Relaxed structures from a DFT study of Y on Al's site at the 1/2⟨110⟩ 60° dislocation in Al (Fm-3m)

They can include metastable forms and reference structures, such as a clean host or a free molecule. Learned potentials proposed many of the starting structures, and made any amorphous part.

The defect in the dipole's cell (Al629Y), relaxed in PBEsol with the first 429 atoms held:
630
Lattice="43.3893 0 -0.7098 1.2841 27.7781 0.7352 0 0 8.5178" pbc="T T T"
Al 25.912 0.876 -0.267
Al 20.826 1.059 -0.305
Al 22.583 3.271 -0.233
Al 24.313 5.518 -0.17
Al 21.109 7.94 -0.125
Al 22.811 10.21 -0.08
Al 24.48 12.485 -0.044
Al 26.127 14.764 -0.018
Al 29.335 19.42 0.063
Al 27.115 21.808 0.186
Al 3.698 10.674 0.251
Al 32.484 21.824 0.323
Al 28.861 24.051 0.342
Al 23.665 24.211 0.286
Al 25.457 26.413 0.371
Al 30.59 26.328 0.469
Al 34.118 24.101 0.629
Al 2.873 1.386 0.794
Al 4.491 3.717 0.83
Al 37.713 21.954 0.808
Al 39.265 24.295 0.781
Al 44.328 24.488 0.819
Al 41.233 19.77 0.943
Al 42.745 22.14 0.854
Al 8.019 1.49 0.991
Al 23.372 0.953 1.127
Al 18.273 1.177 1.109
Al 13.153 1.408 1.09
Al 9.747 3.768 1.118
Al 6.125 5.994 1.135
Al 36.403 19.545 1.119
Al 25.104 3.194 1.203
Al 20.053 3.373 1.179
Al 14.944 3.61 1.175
Al 21.814 5.596 1.242
Al 16.768 5.804 1.251
Al 11.492 6.012 1.274
Al 23.559 7.853 1.292
Al 18.676 8.045 1.302
Al 13.914 8.303 1.338
Al 9.278 8.399 1.398
Al 20.391 10.314 1.353
Al 15.6 10.571 1.396
Al 22.07 12.585 1.393
Al 17.28 12.84 1.433
Al 23.725 14.857 1.426
Al 31.666 19.453 1.421
Al 10.841 10.766 1.463
Al 12.485 13.056 1.479
Al 18.94 15.113 1.468
Al 14.131 15.335 1.505
Al 9.285 15.421 1.545
Al 25.39 17.122 1.455
Al 20.624 17.385 1.509
Al 15.8 17.611 1.541
Al 27.021 19.411 1.516
Al 2.543 26.828 1.519
Al 4.59 8.361 1.597
Al 6.091 10.733 1.584
Al 7.673 13.087 1.55
Al 4.438 15.35 1.617
Al 1.169 17.57 1.647
Al 6.042 17.709 1.586
Al 10.927 17.733 1.557
Al 22.338 19.655 1.564
Al 2.744 19.945 1.594
Al 17.502 19.881 1.586
Al 12.593 20.028 1.586
Al 7.667 20.05 1.58
Al 29.827 21.796 1.633
Al 24.432 21.901 1.617
Al 19.306 22.127 1.638
Al 4.342 22.299 1.57
Al 14.298 22.302 1.631
Al 9.317 22.37 1.6
Al 5.97 24.639 1.578
Al 7.621 26.969 1.622
Al 2.851 12.971 1.67
Al 26.252 24.1 1.717
Al 21.102 24.333 1.704
Al 16.026 24.549 1.694
Al 10.992 24.67 1.651
Al 12.698 26.944 1.728
Al 28.019 26.343 1.823
Al 22.895 26.523 1.777
Al 17.784 26.762 1.766
Al 31.489 24.067 1.857
Al 35.144 21.873 2.079
Al 36.709 24.197 2.152
Al 41.802 24.394 2.223
Al 5.437 1.463 2.298
Al 43.678 19.864 2.326
Al 40.24 22.048 2.268
Al 7.12 3.751 2.441
Al 42.132 17.473 2.403
Al 38.805 19.665 2.425
Al 20.826 1.059 2.534
Al 15.714 1.298 2.523
Al 10.59 1.477 2.476
Al 25.912 0.876 2.572
Al 22.583 3.271 2.606
Al 17.508 3.488 2.596
Al 12.357 3.721 2.583
Al 24.312 5.518 2.669
Al 19.304 5.694 2.663
Al 14.176 5.92 2.684
Al 8.78 6.023 2.666
Al 21.109 7.94 2.714
Al 16.274 8.166 2.736
Al 34.022 19.457 2.706
Al 11.592 8.408 2.785
Al 22.811 10.21 2.76
Al 17.988 10.436 2.791
Al 13.221 10.698 2.846
Al 24.48 12.485 2.796
Al 19.672 12.708 2.832
Al 26.127 14.764 2.822
Al 27.771 17.053 2.838
Al 6.946 8.365 2.88
Al 8.466 10.761 2.934
Al 14.886 12.964 2.875
Al 10.078 13.096 2.929
Al 21.332 14.981 2.868
Al 16.541 15.235 2.907
Al 11.711 15.399 2.942
Al 23.012 17.25 2.905
Al 18.22 17.507 2.947
Al 29.335 19.42 2.902
Al 5.264 13.044 3.023
Al 6.861 15.402 2.995
Al 3.602 17.651 3.031
Al 8.484 17.739 2.988
Al 13.367 17.689 2.969
Al 24.698 19.518 2.963
Al 19.935 19.776 2.998
Al 5.204 20.01 3.003
Al 15.051 19.967 3.008
Al 10.131 20.057 3.002
Al 27.115 21.808 3.026
Al 1.852 22.226 2.984
Al 6.83 22.35 3.002
Al 11.806 22.353 3.037
Al 3.457 24.572 2.968
Al 8.481 24.676 3.034
Al 5.082 26.911 2.983
Al 3.698 10.674 3.091
Al 2.017 15.271 3.087
Al 21.842 22.017 3.05
Al 16.796 22.224 3.058
Al 23.665 24.211 3.125
Al 18.557 24.448 3.121
Al 13.506 24.626 3.097
Al 10.161 26.978 3.105
Al 32.484 21.824 3.162
Al 28.861 24.051 3.181
Al 25.457 26.413 3.21
Al 20.337 26.644 3.191
Al 15.237 26.868 3.173
Al 30.59 26.328 3.308
Al 34.118 24.101 3.468
Al 2.873 1.386 3.633
Al 37.713 21.954 3.647
Al 39.265 24.295 3.62
Al 4.491 3.717 3.669
Al 42.745 22.14 3.694
Al 44.328 24.488 3.658
Al 8.019 1.49 3.83
Al 41.233 19.77 3.782
Al 18.273 1.177 3.948
Al 13.153 1.408 3.929
Al 23.372 0.953 3.966
Al 25.104 3.194 4.042
Al 20.053 3.373 4.018
Al 14.944 3.61 4.014
Al 9.747 3.768 3.958
Al 6.125 5.994 3.974
Al 36.403 19.545 3.958
Al 21.814 5.596 4.082
Al 16.768 5.804 4.09
Al 11.492 6.012 4.114
Al 23.559 7.853 4.131
Al 18.676 8.045 4.142
Al 13.914 8.303 4.177
Al 9.278 8.399 4.238
Al 20.391 10.314 4.192
Al 15.6 10.571 4.235
Al 22.07 12.585 4.233
Al 10.841 10.766 4.302
Al 17.28 12.84 4.272
Al 12.485 13.056 4.318
Al 23.725 14.857 4.265
Al 18.94 15.113 4.308
Al 14.131 15.335 4.344
Al 25.39 17.122 4.294
Al 20.624 17.385 4.349
Al 31.666 19.453 4.26
Al 4.59 8.361 4.436
Al 6.091 10.733 4.423
Al 7.673 13.087 4.389
Al 9.285 15.421 4.384
Al 15.8 17.611 4.38
Al 6.042 17.709 4.425
Al 10.927 17.733 4.397
Al 27.021 19.411 4.355
Al 22.338 19.655 4.403
Al 2.744 19.945 4.433
Al 17.502 19.881 4.426
Al 12.593 20.028 4.425
Al 7.667 20.05 4.419
Al 4.342 22.299 4.409
Al 9.317 22.37 4.44
Al 5.97 24.639 4.417
Al 2.543 26.828 4.358
Al 2.851 12.971 4.509
Al 4.438 15.35 4.456
Al 1.169 17.57 4.487
Al 29.827 21.796 4.472
Al 24.432 21.901 4.456
Al 19.306 22.127 4.477
Al 14.298 22.302 4.47
Al 21.102 24.333 4.543
Al 16.026 24.549 4.533
Al 10.992 24.67 4.49
Al 7.621 26.969 4.461
Al 26.252 24.1 4.556
Al 22.895 26.523 4.617
Al 17.784 26.762 4.605
Al 12.698 26.944 4.567
Al 31.489 24.067 4.696
Al 28.019 26.343 4.662
Al 35.144 21.873 4.918
Al 36.709 24.197 4.991
Al 5.437 1.463 5.137
Al 40.24 22.048 5.107
Al 41.802 24.394 5.062
Al 42.132 17.473 5.243
Al 43.678 19.864 5.165
Al 10.59 1.477 5.316
Al 7.12 3.751 5.281
Al 38.805 19.665 5.265
Al 25.912 0.876 5.411
Al 20.826 1.059 5.374
Al 15.714 1.298 5.362
Al 22.583 3.271 5.445
Al 17.508 3.488 5.436
Al 12.357 3.721 5.422
Al 24.312 5.518 5.508
Al 19.304 5.694 5.502
Al 14.176 5.92 5.523
Al 8.78 6.023 5.506
Al 34.022 19.457 5.545
Al 21.109 7.94 5.553
Al 16.274 8.166 5.576
Al 11.592 8.408 5.624
Al 22.811 10.21 5.599
Al 17.988 10.436 5.63
Al 24.48 12.485 5.635
Al 6.946 8.365 5.72
Al 13.221 10.698 5.685
Al 19.672 12.708 5.671
Al 14.886 12.964 5.714
Al 26.127 14.764 5.661
Al 21.332 14.981 5.707
Al 16.541 15.235 5.746
Al 27.771 17.053 5.677
Al 23.012 17.25 5.744
Al 29.335 19.42 5.742
Al 8.466 10.761 5.773
Al 10.078 13.096 5.768
Al 6.861 15.402 5.835
Al 11.711 15.399 5.781
Al 18.22 17.507 5.787
Al 8.484 17.739 5.827
Al 13.367 17.689 5.809
Al 24.698 19.518 5.802
Al 19.935 19.776 5.837
Al 5.204 20.01 5.842
Al 15.051 19.967 5.847
Al 10.131 20.057 5.841
Al 1.852 22.226 5.823
Al 6.83 22.35 5.841
Al 3.457 24.572 5.807
Al 5.082 26.911 5.823
Al 3.698 10.674 5.93
Al 5.264 13.044 5.863
Al 2.017 15.271 5.926
Al 3.602 17.651 5.871
Al 27.115 21.808 5.865
Al 21.842 22.017 5.889
Al 16.796 22.224 5.897
Al 11.806 22.353 5.877
Al 13.506 24.626 5.936
Al 8.481 24.676 5.873
Al 10.161 26.978 5.945
Al 32.484 21.824 6.002
Al 28.861 24.051 6.02
Al 23.665 24.211 5.965
Al 18.557 24.448 5.96
Al 25.457 26.413 6.049
Al 20.337 26.644 6.031
Al 15.237 26.868 6.012
Al 30.59 26.328 6.147
Al 34.118 24.101 6.307
Al 2.873 1.386 6.472
Al 4.491 3.717 6.508
Al 37.713 21.954 6.486
Al 42.745 22.14 6.533
Al 39.265 24.295 6.459
Al 44.328 24.488 6.497
Al 41.233 19.77 6.622
Al 8.019 1.49 6.669
Al 23.372 0.953 6.806
Al 18.273 1.177 6.787
Al 13.153 1.408 6.769
Al 9.747 3.768 6.797
Al 6.125 5.994 6.814
Al 36.403 19.545 6.797
Al 25.104 3.194 6.882
Al 20.053 3.373 6.858
Al 14.944 3.61 6.853
Al 21.814 5.596 6.921
Al 16.768 5.804 6.929
Al 11.493 6.012 6.953
Al 23.559 7.853 6.971
Al 18.676 8.045 6.981
Al 13.914 8.303 7.016
Al 20.391 10.314 7.032
Al 9.278 8.399 7.077
Al 15.6 10.571 7.074
Al 10.841 10.766 7.142
Al 22.07 12.585 7.072
Al 17.28 12.84 7.112
Al 23.725 14.857 7.105
Al 18.94 15.113 7.147
Al 25.39 17.122 7.134
Al 31.666 19.453 7.1
Al 7.673 13.087 7.228
Al 12.485 13.056 7.157
Al 14.131 15.335 7.183
Al 9.285 15.421 7.223
Al 20.624 17.385 7.188
Al 15.8 17.611 7.219
Al 10.927 17.733 7.236
Al 27.021 19.411 7.194
Al 22.338 19.655 7.243
Al 4.342 22.299 7.248
Al 2.543 26.828 7.197
Al 4.59 8.361 7.275
Al 6.091 10.733 7.262
Al 2.851 12.971 7.348
Al 4.438 15.35 7.295
Al 1.169 17.57 7.326
Al 6.042 17.709 7.265
Al 2.744 19.945 7.273
Al 17.502 19.881 7.265
Al 12.593 20.028 7.264
Al 7.667 20.05 7.258
Al 29.827 21.796 7.312
Al 24.432 21.901 7.295
Al 19.306 22.127 7.316
Al 14.298 22.302 7.31
Al 9.317 22.37 7.279
Al 5.97 24.639 7.256
Al 10.992 24.67 7.33
Al 7.621 26.969 7.301
Al 26.252 24.1 7.396
Al 21.102 24.333 7.382
Al 16.026 24.549 7.372
Al 17.784 26.762 7.445
Al 12.698 26.944 7.406
Al 31.489 24.067 7.536
Al 28.019 26.343 7.502
Al 22.895 26.523 7.456
Al 35.144 21.873 7.758
Al 36.709 24.197 7.831
Al 40.24 22.048 7.947
Al 41.802 24.394 7.901
Al 5.437 1.463 7.977
Al 43.678 19.864 8.005
Al 7.12 3.751 8.12
Al 42.132 17.473 8.082
Al 38.805 19.665 8.104
Al 15.714 1.298 8.202
Al 10.59 1.477 8.155
Al 17.508 3.488 8.275
Al 12.357 3.721 8.262
Al 19.304 5.694 8.341
Al 8.78 6.023 8.345
Al 14.176 5.92 8.362
Al 16.274 8.166 8.415
Al 34.022 19.457 8.385
Al 11.592 8.408 8.464
Al 17.988 10.436 8.47
Al 13.221 10.698 8.524
Al 19.672 12.708 8.511
Al 21.332 14.981 8.546
Al 27.771 17.053 8.516
Al 6.946 8.365 8.559
Al 8.466 10.761 8.613
Al 14.886 12.964 8.553
Al 10.078 13.096 8.607
Al 16.541 15.235 8.586
Al 11.711 15.399 8.621
Al 23.012 17.25 8.583
Al 18.22 17.507 8.626
Al 13.367 17.689 8.648
Al 24.698 19.518 8.641
Al 3.457 24.572 8.647
Al 5.264 13.044 8.702
Al 6.861 15.402 8.674
Al 3.602 17.651 8.71
Al 8.484 17.739 8.667
Al 19.935 19.776 8.677
Al 5.204 20.01 8.681
Al 15.051 19.967 8.687
Al 10.131 20.057 8.68
Al 21.842 22.017 8.728
Al 1.852 22.226 8.663
Al 16.796 22.224 8.737
Al 6.83 22.35 8.681
Al 11.806 22.353 8.716
Al 8.481 24.676 8.713
Al 5.082 26.911 8.662
Al 2.017 15.271 8.766
Al 18.557 24.448 8.8
Al 13.506 24.626 8.776
Al 10.161 26.978 8.784
Al 20.337 26.644 8.87
Al 15.237 26.868 8.852
Al 42.295 10.453 -0.293
Al 39.021 12.663 -0.267
Al 30.983 0.842 -0.163
Al 27.61 3.149 -0.191
Al 40.804 8.044 -0.18
Al 37.449 10.252 -0.209
Al 36.074 0.98 -0.055
Al 32.626 3.161 -0.115
Al 37.689 3.301 -0.056
Al 29.277 5.447 -0.137
Al 34.258 5.499 -0.109
Al 39.284 5.657 -0.094
Al 26.007 7.796 -0.125
Al 30.905 7.77 -0.108
Al 35.858 7.867 -0.057
Al 27.674 10.092 -0.097
Al 32.541 10.127 -0.113
Al 29.316 12.405 -0.083
Al 34.159 12.509 -0.143
Al 30.933 14.74 -0.089
Al 41.166 1.178 -0.001
Al 42.748 3.515 -0.027
Al 2.218 8.271 0.342
Al 0.91 5.861 0.654
Al 35.74 26.429 0.666
Al 40.852 26.622 0.755
Al 42.994 15.173 1.013
Al 39.718 17.367 1.042
Al 41.431 12.765 1.092
Al 38.174 14.963 1.14
Al 28.446 0.841 1.195
Al 43.219 8.151 1.167
Al 39.882 10.363 1.178
Al 36.606 12.571 1.205
Al 34.913 17.155 1.211
Al 33.523 0.894 1.317
Al 30.116 3.135 1.267
Al 35.14 3.224 1.336
Al 31.762 5.449 1.3
Al 26.794 5.465 1.264
Al 36.762 5.555 1.318
Al 41.781 5.765 1.327
Al 28.452 7.764 1.3
Al 33.369 7.793 1.299
Al 38.354 7.963 1.264
Al 25.238 10.134 1.331
Al 30.106 10.085 1.313
Al 35.007 10.207 1.269
Al 31.741 12.435 1.306
Al 33.339 14.801 1.281
Al 38.624 1.063 1.393
Al 40.21 3.407 1.372
Al 26.896 12.422 1.359
Al 28.531 14.726 1.373
Al 30.143 17.064 1.369
Al 1.306 10.571 1.761
Al 33.173 26.354 2.003
Al 1.908 3.621 2.149
Al 38.298 26.521 2.143
Al 0.32 1.285 2.161
Al 3.475 5.943 2.222
Al 43.397 26.726 2.201
Al 43.835 12.869 2.448
Al 42.294 10.455 2.544
Al 40.584 15.069 2.496
Al 37.312 17.254 2.538
Al 27.611 3.148 2.65
Al 35.868 7.882 2.636
Al 40.796 8.047 2.64
Al 37.459 10.271 2.639
Al 39.022 12.669 2.568
Al 35.759 14.862 2.63
Al 30.984 0.843 2.679
Al 32.626 3.163 2.721
Al 29.278 5.446 2.7
Al 34.265 5.51 2.745
Al 39.285 5.659 2.73
Al 26.007 7.796 2.715
Al 30.902 7.77 2.71
Al 27.673 10.092 2.745
Al 32.543 10.129 2.704
Al 34.163 12.504 2.677
Al 32.516 17.096 2.721
Al 36.072 0.979 2.782
Al 41.166 1.178 2.838
Al 37.69 3.296 2.765
Al 42.75 3.515 2.811
Al 29.315 12.406 2.756
Al 30.933 14.741 2.754
Al 2.218 8.27 3.183
Al 0.909 5.862 3.492
Al 35.739 26.428 3.509
Al 40.851 26.621 3.595
Al 41.429 12.767 3.935
Al 42.995 15.173 3.852
Al 39.718 17.37 3.883
Al 28.441 0.838 4.033
Al 43.208 8.152 4.003
Al 39.891 10.362 4.014
Al 36.602 12.579 4.041
Al 38.175 14.965 3.982
Al 30.113 3.132 4.108
Al 31.751 5.448 4.131
Al 26.798 5.468 4.103
Al 36.799 5.509 4.121
Al 28.464 7.766 4.139
Al 33.31 7.801 4.09
Al 38.393 7.957 4.063
Al 34.989 10.25 4.062
Al 31.734 12.428 4.145
Al 33.343 14.79 4.118
Al 34.912 17.149 4.052
Al 33.519 0.893 4.158
Al 38.621 1.073 4.231
Al 35.143 3.212 4.168
Al 40.224 3.409 4.21
Al 41.785 5.755 4.162
Al 25.24 10.133 4.171
Al 30.11 10.093 4.152
Al 26.894 12.427 4.198
Al 28.528 14.728 4.212
Al 30.144 17.061 4.209
Al 1.302 10.57 4.601
Al 33.172 26.347 4.84
Al 0.325 1.282 5
Al 1.91 3.618 4.988
Al 38.3 26.526 4.981
Al 43.393 26.728 5.039
Al 3.47 5.944 5.06
Al 43.833 12.869 5.287
Al 40.587 15.072 5.334
Al 42.291 10.453 5.384
Al 39.024 12.675 5.411
Al 37.312 17.254 5.379
Al 30.976 0.835 5.517
Al 27.613 3.149 5.489
Al 29.283 5.448 5.54
Al 40.8 8.036 5.485
Al 37.487 10.326 5.473
Al 34.155 12.504 5.522
Al 35.758 14.857 5.47
Al 36.072 0.98 5.622
Al 32.613 3.151 5.562
Al 37.7 3.298 5.618
Al 34.203 5.438 5.578
Al 39.271 5.667 5.574
Al 26.01 7.794 5.554
Al 30.905 7.778 5.562
Y 35.852 7.876 5.55
Al 27.673 10.094 5.583
Al 32.575 10.104 5.554
Al 29.314 12.407 5.596
Al 30.931 14.74 5.591
Al 32.519 17.093 5.559
Al 41.169 1.178 5.677
Al 42.756 3.51 5.65
Al 2.214 8.272 6.02
Al 0.91 5.86 6.331
Al 35.737 26.43 6.345
Al 40.848 26.625 6.434
Al 42.997 15.174 6.693
Al 39.717 17.372 6.723
Al 43.209 8.15 6.845
Al 41.431 12.765 6.77
Al 38.174 14.965 6.817
Al 28.441 0.838 6.874
Al 30.114 3.132 6.942
Al 26.799 5.467 6.941
Al 39.891 10.36 6.865
Al 36.599 12.58 6.894
Al 34.912 17.149 6.891
Al 33.52 0.895 6.992
Al 35.146 3.215 7.019
Al 31.748 5.449 6.985
Al 36.791 5.518 7.036
Al 41.785 5.755 7.005
Al 28.464 7.766 6.98
Al 33.315 7.797 7.026
Al 38.41 7.948 6.982
Al 25.241 10.133 7.01
Al 30.111 10.091 6.992
Al 34.973 10.26 6.995
Al 26.894 12.426 7.037
Al 31.736 12.428 6.985
Al 33.341 14.791 6.957
Al 30.144 17.061 7.046
Al 38.62 1.073 7.075
Al 40.222 3.408 7.052
Al 28.528 14.728 7.051
Al 1.302 10.569 7.439
Al 33.171 26.348 7.68
Al 0.324 1.284 7.84
Al 1.911 3.617 7.828
Al 38.299 26.527 7.82
Al 3.471 5.944 7.9
Al 43.393 26.728 7.878
Al 43.835 12.87 8.125
Al 40.584 15.067 8.171
Al 37.312 17.256 8.217
Al 35.757 14.864 8.31
Al 32.517 17.096 8.397

The defect in the perfect supercell (Al242Y), relaxed in PBEsol with the first 39 atoms held:
243
Lattice="22.1298 0 1.4196 12.2943 20.8642 1.4196 0 0 8.5178" pbc="T T T"
Al 7.377 6.955 1.42
Al 9.016 9.273 1.42
Al 8.196 4.637 2.839
Al 9.836 6.955 2.839
Al 6.557 9.273 2.839
Al 11.475 9.273 2.839
Al 18.032 11.591 2.839
Al 22.949 11.591 2.839
Al 19.671 13.91 2.839
Al 21.31 16.228 2.839
Al 7.377 6.955 4.259
Al 9.016 9.273 4.259
Al 20.491 11.591 4.259
Al 25.408 11.591 4.259
Al 22.13 13.91 4.259
Al 8.196 4.637 5.679
Al 9.836 6.955 5.679
Al 6.557 9.273 5.679
Al 11.475 9.273 5.679
Al 18.032 11.591 5.679
Al 22.949 11.591 5.679
Al 19.671 13.91 5.679
Al 21.31 16.228 5.679
Al 7.377 6.955 7.098
Al 9.016 9.273 7.098
Al 20.491 11.591 7.098
Al 25.408 11.591 7.098
Al 22.13 13.91 7.098
Al 8.196 4.637 8.518
Al 9.836 6.955 8.518
Al 6.557 9.273 8.518
Al 11.475 9.273 8.518
Al 18.032 11.591 8.518
Al 22.949 11.591 8.518
Al 19.671 13.91 8.518
Al 21.31 16.228 8.518
Al 20.491 11.591 9.937
Al 25.408 11.591 9.937
Al 22.13 13.91 9.937
Al 0.088 0.005 0.045
Al 2.492 0.003 1.428
Al 7.384 -0.001 1.418
Al 12.281 0.001 1.419
Al 4.107 2.326 1.423
Al 9.016 2.322 1.419
Al 13.915 2.334 1.417
Al 5.74 4.64 1.418
Al 10.649 4.644 1.418
Al 15.556 4.649 1.421
Al 12.288 6.961 1.421
Al 17.208 6.964 1.418
Al 13.936 9.273 1.418
Al 10.655 11.59 1.421
Al 15.571 11.59 1.419
Al 12.3 13.901 1.419
Al 13.952 16.216 1.421
Al 18.831 2.394 1.469
Al 0.032 0.015 2.84
Al 4.941 0.001 2.84
Al 9.829 0.002 2.837
Al 1.654 2.344 2.84
Al 6.564 2.324 2.84
Al 11.464 2.324 2.838
Al 21.324 2.337 2.838
Al 13.107 4.649 2.839
Al 3.289 4.651 2.84
Al 18.025 4.665 2.85
Al 22.968 4.656 2.842
Al 4.919 6.958 2.84
Al 14.749 6.963 2.839
Al 19.674 6.964 2.843
Al 24.598 6.966 2.839
Al 16.391 9.279 2.84
Al 21.313 9.278 2.838
Al 26.231 9.275 2.841
Al 8.196 11.586 2.838
Al 13.114 11.584 2.839
Al 27.864 11.584 2.839
Al 9.832 13.901 2.84
Al 14.76 13.902 2.84
Al 24.582 13.904 2.84
Al 29.498 13.896 2.835
Al 11.482 16.198 2.849
Al 16.403 16.22 2.84
Al 26.219 16.214 2.837
Al 31.13 16.2 2.846
Al 18.041 18.541 2.838
Al 22.946 18.546 2.839
Al 27.839 18.523 2.847
Al 19.673 0.002 2.911
Al 16.369 2.338 2.852
Al 13.139 18.529 2.852
Al 32.806 18.468 2.886
Al 29.418 20.861 2.884
Al 2.493 0.004 4.252
Al 7.384 -0.001 4.261
Al 12.271 0 4.258
Al 4.109 2.326 4.257
Al 9.013 2.322 4.26
Al 13.916 2.325 4.259
Al 18.86 2.353 4.26
Al 5.74 4.641 4.26
Al 10.652 4.639 4.26
Al 15.565 4.651 4.258
Al 20.507 4.657 4.261
Al 12.294 6.96 4.258
Al 17.204 6.974 4.259
Al 22.14 6.969 4.259
Al 13.929 9.277 4.26
Al 18.856 9.28 4.26
Al 23.774 9.28 4.259
Al 10.652 11.584 4.258
Al 15.578 11.588 4.258
Al 12.303 13.89 4.259
Al 17.213 13.905 4.26
Al 27.038 13.9 4.255
Al 13.942 16.214 4.26
Al 18.855 16.226 4.258
Al 23.766 16.224 4.258
Al 28.669 16.211 4.259
Al 15.59 18.54 4.259
Al 20.494 18.543 4.258
Al 25.397 18.539 4.261
Al 30.315 18.533 4.252
Al 27.014 20.861 4.266
Al 0.088 0.003 5.634
Al 19.67 -0.002 5.608
Al 4.931 -0.001 5.679
Al 9.828 0.002 5.681
Al 1.668 2.343 5.671
Al 6.56 2.319 5.679
Al 11.466 2.324 5.68
Al 16.368 2.335 5.666
Al 21.322 2.332 5.685
Al 13.104 4.645 5.678
Al 3.288 4.651 5.681
Al 18.025 4.667 5.669
Al 22.968 4.655 5.678
Al 4.924 6.962 5.678
Al 14.747 6.963 5.678
Al 19.676 6.964 5.678
Al 24.6 6.966 5.683
Al 16.393 9.28 5.679
Al 21.312 9.278 5.68
Al 26.232 9.276 5.677
Al 8.195 11.587 5.68
Al 13.116 11.586 5.678
Al 27.865 11.585 5.679
Al 9.834 13.9 5.675
Al 14.758 13.902 5.679
Al 24.588 13.906 5.678
Al 29.497 13.896 5.679
Al 11.483 16.2 5.669
Al 16.4 16.216 5.679
Al 26.218 16.214 5.678
Al 31.131 16.207 5.676
Al 13.138 18.527 5.667
Al 18.043 18.541 5.68
Al 22.943 18.541 5.678
Al 27.853 18.521 5.678
Al 32.777 18.512 5.678
Al 29.475 20.849 5.678
Al 7.381 0 7.099
Al 12.282 0.002 7.097
Al 4.106 2.32 7.099
Al 9.016 2.323 7.098
Al 13.916 2.334 7.099
Al 18.831 2.398 7.051
Al 5.74 4.639 7.099
Al 10.65 4.645 7.098
Al 15.555 4.648 7.097
Al 20.508 4.665 7.091
Al 12.287 6.962 7.098
Al 17.207 6.964 7.099
Al 22.14 6.969 7.103
Al 13.936 9.274 7.099
Al 18.853 9.274 7.098
Al 23.775 9.281 7.099
Al 10.656 11.589 7.098
Al 15.571 11.591 7.1
Al 12.299 13.901 7.1
Al 17.219 13.903 7.097
Al 27.039 13.899 7.099
Al 13.951 16.215 7.097
Al 18.858 16.221 7.1
Al 23.766 16.225 7.1
Al 28.669 16.21 7.095
Al 15.591 18.531 7.101
Al 20.49 18.543 7.099
Al 25.4 18.539 7.095
Al 30.313 18.528 7.1
Al 27.015 20.862 7.09
Al 4.93 -0.001 8.519
Al 9.831 0.001 8.517
Al 14.719 0.011 8.516
Y 19.671 0.001 8.518
Al 1.669 2.341 8.528
Al 6.56 2.319 8.518
Al 11.466 2.326 8.518
Al 16.387 2.318 8.517
Al 21.371 2.399 8.517
Al 13.096 4.648 8.518
Al 3.288 4.651 8.52
Al 18.014 4.662 8.518
Al 22.976 4.667 8.52
Al 4.925 6.96 8.52
Al 14.746 6.96 8.517
Al 19.674 6.963 8.518
Al 24.602 6.973 8.52
Al 16.393 9.277 8.518
Al 21.311 9.275 8.518
Al 26.232 9.278 8.52
Al 8.196 11.589 8.517
Al 13.114 11.587 8.518
Al 27.862 11.586 8.516
Al 9.834 13.902 8.518
Al 14.761 13.905 8.519
Al 24.582 13.905 8.516
Al 29.499 13.897 8.517
Al 11.493 16.202 8.518
Al 16.411 16.216 8.518
Al 26.219 16.214 8.516
Al 31.127 16.198 8.508
Al 13.122 18.545 8.519
Al 18.041 18.539 8.518
Al 22.947 18.546 8.518
Al 27.838 18.524 8.508
Al 32.806 18.471 8.47
Al 14.788 20.854 8.52
Al 29.419 20.86 8.473
Al 20.51 4.667 9.947
Al 22.139 6.968 9.939
Al 18.852 9.275 9.938
Al 23.777 9.281 9.94
Al 17.22 13.903 9.938
Al 27.036 13.894 9.936
Al 18.856 16.22 9.938
Al 23.766 16.226 9.936
Al 28.661 16.198 9.935
Al 15.591 18.531 9.937
Al 20.49 18.543 9.938
Al 25.401 18.545 9.937
Al 30.266 18.466 9.938
